Relaxed structures: amorphous Ge31As22Sn5Se42

A learned potential made each cell by melting and quenching, and DFT then relaxed it at 0 K.

A cell of the glass, with its volume free (22 As, 31 Ge, 42 Se and 5 Sn atoms), relaxed in r2SCAN+rVV10:
100
Lattice="13.867 0 0 0 13.867 0 0 0 13.867" pbc="T T T"
Se 7.585 10.695 0.058
Sn 9.823 3.07 0.252
Se 1.321 4.451 0.266
Se 13.302 11.008 0.426
Ge 12.834 4.967 0.453
Se 12.494 7.46 0.519
Se 2.044 13.387 0.816
Ge 5.957 3.641 0.991
Se 3.322 10.322 1.033
Ge 10.16 7.234 1.076
As 13.306 1.282 1.941
Se 9.252 5.193 1.895
Ge 7.509 0.353 1.96
Sn 3.473 1.396 2.209
Ge 4.575 8.282 2.192
Ge 13.604 9.261 2.219
As 10.55 12.155 2.192
Se 5.341 13.137 2.236
Ge 2.183 5.238 2.321
Se 4.638 5.019 2.485
As 11.241 2.464 2.605
Se 7.094 2.504 2.842
Se 2.21 7.542 2.844
Ge 12.467 4.632 2.908
As 11.303 9.997 3.197
As 9.687 8.18 3.268
Ge 12.516 13.262 3.386
Se 8.799 13.008 3.633
Se 0.461 11.637 3.835
Se 0.753 4.212 4.02
Se 4.748 10.085 3.991
Ge 11.266 6.409 4.333
Se 6.792 6.809 4.775
Sn 9.818 1.608 5.042
As 4.268 2.6 5.098
As 13.118 7.693 5.382
Ge 6.001 8.892 5.54
Se 11.952 0.125 5.558
Ge 11.928 9.809 5.563
Se 4.577 0.421 5.982
As 9.603 5.518 5.997
Se 3.379 5.73 6.005
Se 7.832 10.425 6.041
Se 6.421 3.335 6.056
Ge 2.185 13.5 6.093
As 13.814 11.287 6.184
Ge 2.07 9.595 6.425
Ge 5.693 5.579 6.521
As 2.594 3.553 6.732
Ge 9.878 9.425 6.976
Se 8.259 0.136 7.112
As 10.861 3.677 7.095
Se 3.237 11.614 7.291
As 13.108 4.581 7.459
Ge 12.379 6.901 7.595
Se 4.883 8.604 7.586
As 9.93 7.091 7.865
Se 1.095 0.898 7.99
Ge 6.139 1.585 8.091
Sn 5.91 11.03 8.326
Se 6.546 5.968 8.698
Ge 9.712 13.058 8.716
Se 3.813 3.42 8.846
As 10.77 10.801 8.811
Ge 7.417 3.721 9.094
Ge 2.859 6.642 9.143
Se 1.77 9.067 9.055
Se 11.571 0.508 9.433
Ge 9.848 3.887 9.375
Ge 13.669 7.826 9.536
Ge 2.714 1.373 9.581
Se 7.608 8.934 9.838
Ge 13.164 4.142 9.954
Se 4.506 13.781 9.962
Se 8.208 12.757 10.584
As 10.102 1.86 10.731
Se 0.836 6.008 10.737
Ge 9.156 10.562 10.686
As 11.087 5.406 10.824
Se 0.894 12.286 11.025
As 4.561 6.469 11.144
Se 12.573 9.103 11.215
Se 4.46 10.413 11.281
Se 6.473 3.273 11.358
Ge 5.888 8.488 11.505
Se 1.641 2.082 11.611
As 11.698 3.325 12.135
Sn 6.07 0.583 12.191
Ge 0.481 10.303 12.321
Ge 0.847 0.12 12.672
Ge 2.81 9.399 12.728
As 9.161 7.788 12.79
As 9.808 10.205 13.044
Se 3.326 7.126 13.107
As 7.603 4.464 13.204
Se 12.531 0.487 13.636
Se 4.345 2.34 13.692
Se 8.697 0.513 13.812
As 6.929 8.337 13.759
Ge 4.313 12.434 13.863

A cell of the glass, with its volume free (22 As, 31 Ge, 42 Se and 5 Sn atoms), relaxed in r2SCAN+rVV10:
100
Lattice="13.8393 0 0 0 13.8393 0 0 0 13.8393" pbc="T T T"
Se 7.713 9.397 0.122
Se 1.992 4.659 0.249
Se 4.689 7.272 0.165
Ge 6.272 12.661 0.169
Se 12.361 2.803 0.258
Sn 13.15 5.466 0.52
Se 10.179 6.277 0.544
Se 6.844 1.315 0.844
Se 0.856 8.237 1.192
Ge 12.078 12.511 1.152
Se 11.715 10.165 1.308
Sn 3.082 2.188 1.742
Se 0.37 13.053 2.069
Se 10.303 13.722 2.212
Ge 11.461 2.015 2.361
Ge 7.482 9.2 2.425
Se 9.443 3.292 2.766
Ge 10.509 5.462 2.766
Se 3.663 13.659 2.861
Se 4.923 3.565 3.024
Se 7.36 6.86 3.014
Se 5.433 10.358 2.962
Se 12.802 5.391 3.212
As 3.302 7.248 3.406
Se 9.207 10.317 3.583
Ge 1.369 2.539 3.846
As 0.925 9.902 4.095
As 9.405 6.98 4.327
Ge 13.389 13.579 4.282
As 12.828 2.106 4.427
Ge 3.827 5.092 4.457
Se 7.086 0.246 4.557
Ge 4.8 8.721 4.694
Ge 2.895 0.789 4.894
Se 11.712 11.981 4.861
As 7.193 4.295 4.981
Se 1.605 4.514 5.134
As 1.622 7.818 5.149
As 2.837 10.048 5.647
Ge 8.27 10.089 5.813
Ge 7.599 2.07 6.014
As 13.372 10.668 6.046
Se 1.2 13.263 5.964
Se 9.068 5.348 6.083
Ge 6.854 7.946 6.076
Ge 7.35 12.359 6.237
Se 9.951 1.781 6.273
As 5.357 5.335 6.361
As 12.192 8.547 6.363
Ge 4.461 0.418 6.921
Se 5.095 11.956 6.995
Ge 10.21 9.598 7.396
Ge 2.089 9.348 7.923
As 6.199 1.757 8.004
As 2.266 2.655 7.952
Ge 4.596 3.643 8.012
Ge 10.761 13.443 7.952
Se 12.567 3.076 8.084
Se 8.328 12.963 8.32
Ge 9.987 3.114 8.413
Ge 6.019 8.272 8.44
As 13.606 8.306 8.399
As 3.63 7.574 8.698
Se 9.549 7.737 8.746
As 13.684 5.17 8.845
Se 3.094 0.576 8.891
As 10.733 11.079 9.258
Se 6.84 6.014 9.393
Se 13.754 13.324 9.583
Se 2.587 10.826 9.745
Se 10.434 1.111 10.026
As 1.714 3.989 9.966
Se 6.615 9.943 10.023
As 12.831 9.999 10.036
Ge 12.797 1.653 10.085
As 4.673 5.042 10.136
Ge 6.303 13.467 10.477
Ge 9.074 9.426 10.592
As 3.489 8.856 10.817
Se 7.416 2.005 10.947
Se 10.537 4.901 11.021
As 12.725 5.955 11.255
Se 1.658 7.374 11.456
As 11.833 8.379 11.633
Sn 8.337 6.755 11.722
Ge 0.174 3.035 11.787
Ge 5.746 3.522 11.822
Ge 0.186 13.071 11.949
Se 7.952 12.418 12.135
Se 4.459 13.52 12.451
Se 1.453 1.13 12.671
Se 11.775 13.04 12.68
Ge 8.688 1.001 12.936
Se 1.172 11.125 12.919
Se 7.02 4.953 13.259
Ge 13.303 9.455 13.447
Ge 4.79 1.849 13.46
Sn 9.718 3.747 13.466
Ge 2.397 6.95 13.692
Sn 5.06 9.885 13.804

A cell of the glass, with its volume free (22 As, 31 Ge, 42 Se and 5 Sn atoms), relaxed in r2SCAN+rVV10:
100
Lattice="13.9225 0 0 0 13.9225 0 0 0 13.9225" pbc="T T T"
Se 2.129 12.565 0.006
Sn 9.422 12.92 0.1
As 2.751 4.753 0.299
Ge 13.726 2.173 0.427
Se 2.278 2.391 0.431
Ge 9.588 9.002 0.615
As 6.099 3.249 0.853
Ge 1.106 10.574 1.11
As 12.665 11.717 1.064
Se 13.012 4.526 1.449
Sn 10.299 5.177 1.623
As 4.838 5.273 1.601
Se 11.292 7.714 1.598
Se 10.412 0.683 2.008
Se 0.987 7.833 2.191
As 9.099 10.493 2.525
Se 6.407 13.097 2.499
As 5.178 9.483 2.632
Se 7.444 2.809 2.815
As 12.3 13.407 2.847
Se 7.701 6.408 3.045
Ge 0.122 5.848 3.175
Ge 7.468 8.787 3.287
Ge 13.753 1.604 3.547
Se 3.75 1.804 3.511
Ge 3.933 4.197 3.617
Ge 5.983 1.234 3.814
As 11.182 9.843 3.842
Se 4.185 7.88 4.131
As 1.687 11.048 4.096
Ge 5.396 11.487 4.09
Ge 10.83 4.613 4.263
As 1.608 4.309 4.412
Sn 8.64 13.248 4.359
Se 12.376 6.368 4.818
As 11.541 12.165 4.837
As 3.334 12.739 4.759
Se 12.003 2.616 5.08
Ge 7.349 5.595 5.312
Ge 2.621 9.2 5.397
Ge 9.505 1.888 5.465
Se 0.703 0.489 5.626
Ge 7.927 9.109 5.62
Ge 13.915 12.147 5.6
Se 5.273 4.406 5.656
Se 10.278 9.009 5.946
Se 7.04 11.32 5.93
Se 6.71 0.752 5.975
Se 0.863 7.853 6.141
As 9.295 4.347 6.197
Ge 1.979 5.693 6.45
Se 6.934 7.39 6.898
As 3.95 12.307 7.12
Se 3.938 9.919 7.232
Se 0.323 4.531 7.705
Ge 4.116 6.006 7.818
Ge 9.82 0.879 7.853
Se 13.848 11.337 7.853
Se 9.725 12.43 8.149
Ge 1.945 12.415 8.55
Se 11.968 1.736 8.704
Se 4.074 3.703 8.799
Se 10.926 5.045 8.929
Sn 9.604 7.531 9.133
Se 6.29 11.169 9.108
Se 1.69 0.779 9.184
Se 8.165 2.01 9.255
Se 2.335 7.277 9.659
Se 12.252 8.339 9.734
Ge 0.989 5.273 9.865
Ge 8.273 12.17 10.028
Ge 13.536 0.808 10.339
Ge 12.547 5.965 10.423
Se 5.737 7.991 10.415
Se 2.615 11.164 10.508
Se 4.957 0.399 10.694
As 2.581 3.516 10.653
Ge 4.833 11.946 10.818
Ge 7.338 0.401 10.856
Sn 10.489 2.957 10.856
As 8.973 9.999 10.895
As 12.817 12.63 11.383
Ge 3.885 6.968 11.54
Se 7.908 4.675 11.572
Se 13.419 2.744 11.769
Ge 9.227 6.667 11.794
Se 10.795 13.831 11.873
Ge 6.918 9.264 12.069
As 4.147 4.607 12.17
Ge 12.072 8.585 12.17
As 11.555 6.211 12.695
Se 0.298 9.409 12.678
As 10.532 10.4 12.729
Se 5.671 11.14 12.919
Se 7.72 0.991 13.13
Se 3.382 8.103 13.531
As 13.862 13.375 13.572
Ge 8.462 3.514 13.689
Ge 1.058 7.091 13.712
As 7.782 7.612 13.667

A cell of the glass, with its volume free (22 As, 31 Ge, 42 Se and 5 Sn atoms), relaxed in r2SCAN+rVV10:
100
Lattice="13.947 0 0 0 13.947 0 0 0 13.947" pbc="T T T"
Ge 7.951 2.565 0.325
Se 4.874 11.682 0.527
Ge 3.647 5.816 0.649
Ge 2.305 11.871 0.582
Se 6.681 7.374 0.697
Ge 9.068 7.569 0.925
As 7.484 0.283 1.111
Se 11.759 3.983 1.337
Se 13.271 7.219 1.581
Ge 1.084 8.792 1.812
As 0.302 1.076 1.944
Ge 9.875 5.361 1.934
As 2.475 13.906 2.141
Se 3.517 3.693 2.274
Se 8.092 3.82 2.376
Se 9.898 9.262 2.442
Ge 0.882 3.655 2.492
Se 3.031 7.505 2.514
Ge 5.598 8.429 2.675
Ge 5.48 12.355 2.829
Se 7.512 11.142 2.898
As 6.119 0.791 3.113
As 10.065 0.389 3.43
Se 0.328 10.423 3.38
As 11.539 8.136 3.813
Ge 1.959 12.183 3.782
Se 5.996 6.197 4.137
Se 10.256 6.098 4.219
Se 4.053 11.187 4.328
Ge 13.689 0.863 4.35
Ge 4.028 4.673 4.392
As 10.572 12.064 4.397
As 0.102 6.363 4.642
As 7.953 0.489 4.805
As 12.721 4.293 4.787
Se 0.84 2.945 5.092
As 8.159 11.938 5.077
As 11.462 1.278 5.312
Se 4.946 2.854 5.621
As 1.231 13.44 5.708
Ge 2.235 5.836 5.759
Se 3.157 8.047 6.12
As 11.447 9.245 6.063
Se 6.803 9.263 6.11
Ge 5.437 7.353 6.167
Se 9.332 4.142 6.624
As 11.282 13.081 6.567
As 13.481 7.828 6.699
As 13.515 11.977 6.72
Ge 11.63 4.395 7.065
As 9.893 7.825 7.296
Ge 4.623 3.903 7.733
Se 2.328 4.688 7.931
Se 5.461 12.558 7.873
Se 6.051 5.895 7.959
As 11.973 6.576 8.222
Ge 6.5 10.449 8.23
Se 12.615 2.681 8.412
Ge 8.034 3.037 8.375
Se 9.102 0.843 8.602
Se 8.72 11.218 8.755
Ge 0.197 9.222 9.039
Se 1.677 1.206 9.084
Se 2.182 10.832 9.114
Sn 0.485 12.854 9.093
Sn 3.573 7.157 9.195
As 5.419 2.21 9.301
Ge 10.017 9.25 9.28
Ge 10.975 1.398 9.936
Sn 13.817 5.04 9.86
Se 5.55 9.222 10.031
Ge 4.783 12.797 10.158
Ge 12.145 10.119 10.422
Ge 3.597 1.019 10.52
Se 12.245 12.602 10.523
Se 8.315 4.338 10.557
Se 1.097 7.561 10.566
Se 8.991 7.717 10.777
Ge 6.059 3.854 11.035
Ge 3.83 10.696 11.163
Se 4.367 5.584 11.3
Se 6.748 13.717 11.43
Sn 2.116 3.795 11.543
Se 11.689 5.324 11.554
Sn 9.229 12.406 11.568
As 9.632 2.075 12.425
Se 13.511 2.05 12.494
Se 1.872 13.075 12.463
Ge 9.54 8.832 12.785
Se 11.834 9.562 12.764
Ge 11.624 3.449 12.94
Ge 3.162 1.222 13.028
As 13.855 7.262 13.141
Se 8.07 10.634 13.136
Se 5.831 3.314 13.34
Ge 5.494 0.057 13.549
Se 1.419 9.228 13.478
Ge 13.046 13.836 13.634
Se 10.483 0.172 13.684
Se 1.348 5.203 13.719

A cell of the glass, with its volume free (22 As, 31 Ge, 42 Se and 5 Sn atoms), relaxed in r2SCAN+rVV10:
100
Lattice="13.9536 0 0 0 13.9536 0 0 0 13.9536" pbc="T T T"
Ge 11.328 3.358 0.004
Ge 1.286 10.821 0.042
Se 13.048 9.783 0.264
Se 11.997 5.626 0.577
As 6.989 1.946 0.729
Se 8.171 5.767 0.957
Ge 7.298 11.384 1.026
As 4.216 4.749 1.156
Se 10.141 1.718 1.269
Se 5.95 9.376 1.423
As 1.898 4.06 1.676
Se 9.582 11.672 1.77
As 5.685 13.025 1.933
Se 12.803 13.228 1.891
As 2.363 1.662 1.964
As 2.081 11.643 2.234
As 5.608 3.06 2.41
Sn 13.528 8.025 2.404
Ge 4.471 10.949 2.554
Ge 0.124 1.088 2.823
Ge 7.266 4.918 3.026
Se 10.877 8.315 3.142
As 3.623 7.104 3.245
Ge 10.727 2.41 3.444
Se 12.967 3.143 3.367
Sn 7.495 7.776 3.737
Se 0.868 10.145 3.744
Ge 10.043 10.513 3.773
Ge 2.351 5.055 3.897
Se 9.522 4.374 3.976
Ge 2.792 1.497 4.438
Ge 2.736 8.793 4.767
Se 0.777 0.214 4.942
As 5.356 6.509 4.918
Se 4.434 10.445 4.894
Se 7.977 10.413 5.035
Se 4.466 13.899 5.13
Se 10.219 0.914 5.188
Ge 11.389 6.578 5.196
Se 11.595 11.637 5.153
As 3.68 3.582 5.317
Se 0.553 5.662 5.309
Se 8.98 6.953 6.087
As 13.03 8.35 6.415
Ge 9.476 2.836 6.489
Ge 7.172 4.065 6.465
Ge 9.004 9.197 6.883
Ge 11.328 10.01 6.906
As 2.423 7.916 7.039
Se 11.369 4.336 7.063
As 4.909 7.606 7.094
Ge 3.428 13.083 7.138
As 1.453 11.536 7.214
Sn 13.502 2.455 7.307
Sn 1.892 4.301 7.255
Se 5.969 2.155 7.445
As 12.487 13.533 7.991
Se 5.4 12.265 8.12
Ge 4.224 5.522 8.336
Se 2.266 0.854 8.411
As 2.399 9.78 8.678
Se 7.783 5.079 8.789
Ge 13.161 7.887 8.804
Ge 11.196 11.573 8.819
Se 9.473 1.783 8.948
Se 8.857 12.207 8.893
As 0.73 13.014 9.101
Se 10.831 7.38 9.181
Ge 8.151 9.922 9.152
As 5.81 3.672 9.299
Ge 10.272 4.18 9.449
Se 0.102 5.788 9.614
Ge 11.593 0.946 9.816
Se 13.177 2.646 10.021
Ge 4.473 11.157 10.101
Se 3.837 7.036 10.226
Se 6.134 9.32 10.167
As 0.157 9.686 10.174
Ge 9.874 8.979 10.686
Se 6.18 0.852 10.996
Se 11.542 10.649 11.053
Ge 1.962 6.049 11.177
Se 2.361 3.714 11.51
Ge 5.852 12.525 11.83
Se 10.823 13.908 11.894
Se 6.105 4.962 12.013
Se 9.712 3.61 12.194
As 11.523 6.463 12.297
Ge 13.448 8.199 12.305
Se 0.968 12.619 12.449
Se 9.612 7.9 12.778
Se 7.961 11.748 12.76
Ge 4.28 3.668 12.92
Se 2.746 9.271 12.865
Ge 5.237 1.4 13.088
As 1.524 7.222 13.332
Sn 12.917 0.034 13.378
Se 13.493 2.527 13.45
Ge 7.705 3.971 13.5
As 4.348 13.16 13.823

A cell of the glass, with its volume free (22 As, 31 Ge, 42 Se and 5 Sn atoms), relaxed in r2SCAN+rVV10:
100
Lattice="13.9603 0 0 0 13.9603 0 0 0 13.9603" pbc="T T T"
Sn 13.167 12.839 0.07
Ge 11.371 7.58 0.276
Se 8.381 3.355 0.401
Ge 5.808 11.034 0.359
As 7.967 5.813 0.584
As 11.417 5.139 1.027
Ge 13.749 8.599 1.121
As 5.143 7.577 1.242
As 2.591 10.424 1.396
Ge 2.85 6.776 1.548
Se 9.638 12.645 1.632
Se 1.335 13.523 1.745
Ge 0.469 1.83 2.125
Se 12.179 10.198 2.346
Ge 4.668 3.711 2.367
As 8.584 8.668 2.594
Se 12.101 1.384 2.659
Se 13.184 5.095 2.66
Se 6.029 11.354 2.713
Ge 7.98 3.171 2.772
As 1.77 8.57 2.779
As 4.642 1.279 2.936
As 10.961 8.115 2.902
Ge 8.396 11.091 2.956
Se 2.754 4.926 3.084
As 7.113 0.906 3.29
Se 6.417 4.819 3.498
Ge 11.87 3.461 3.812
Se 9.65 4.249 4.047
Ge 0.952 12.622 3.957
As 1.308 2.447 4.392
As 13.314 10.709 4.481
Se 3.107 11.952 4.72
Se 5.554 7.956 4.86
Ge 7.834 8.634 4.981
As 3.711 2.01 5.062
Se 11.755 12.411 5.149
Ge 8.32 11.045 5.449
As 0.405 0.452 5.565
Ge 7.49 0.717 5.766
Se 9.865 1.01 5.904
Se 12.303 3.267 6.117
Ge 2.776 13.907 6.077
Se 8.997 6.916 6.211
Ge 0.161 4.914 6.416
Se 6.686 12.519 6.42
Ge 10.393 11.234 6.755
Sn 4.319 4.485 7.003
Ge 4.982 8.073 7.135
Se 2.991 6.813 7.178
As 11.73 9.255 7.205
Se 6.429 2.089 7.41
Se 1.819 3.272 7.553
Se 4.4 10.342 7.556
Sn 8.744 4.125 7.729
Se 0.72 11.128 7.794
Ge 10.505 0.606 8.211
Ge 10.036 7.817 8.193
Se 3.508 13.75 8.314
Se 12.861 0.738 8.526
As 12.758 4.86 8.639
As 9.704 12.342 8.897
Ge 6.505 7.428 8.987
Ge 12.762 10.421 9.102
Se 6.643 5.106 9.311
Sn 1.894 8.952 9.295
Ge 7.484 0.668 9.388
As 10.648 5.784 9.437
Se 8.327 8.914 9.428
Ge 1.517 12.839 9.523
Se 9.568 2.266 9.687
Ge 1.171 3.381 9.93
Ge 4.842 10.467 9.897
Se 0.581 5.744 10.114
Ge 12.72 2.57 10.207
As 11.697 12.263 10.38
Se 6.423 12.055 10.491
Se 13.486 8.891 10.703
Se 5.07 8.236 10.753
Se 3.272 3.364 11.01
Se 2.802 11.101 10.973
Se 6.23 1.75 11.281
Ge 4.602 13.604 11.276
Sn 12.324 6.105 11.883
Se 11.1 10.634 12.212
Se 9.148 13.879 12.2
Se 0.526 0.667 12.417
Se 9.274 6.749 12.821
As 12.145 3.596 13.139
Ge 2.546 3.974 13.211
As 5.774 5.993 13.339
Se 7.735 10.129 13.286
Ge 9.356 11.849 13.346
Se 1.82 6.294 13.358
Ge 7.177 0.878 13.466
Ge 0.408 2.696 13.72
As 4.142 9.329 13.749
Se 0.788 10.443 13.656
Se 4.882 13.166 13.77
As 4.939 3.727 13.927
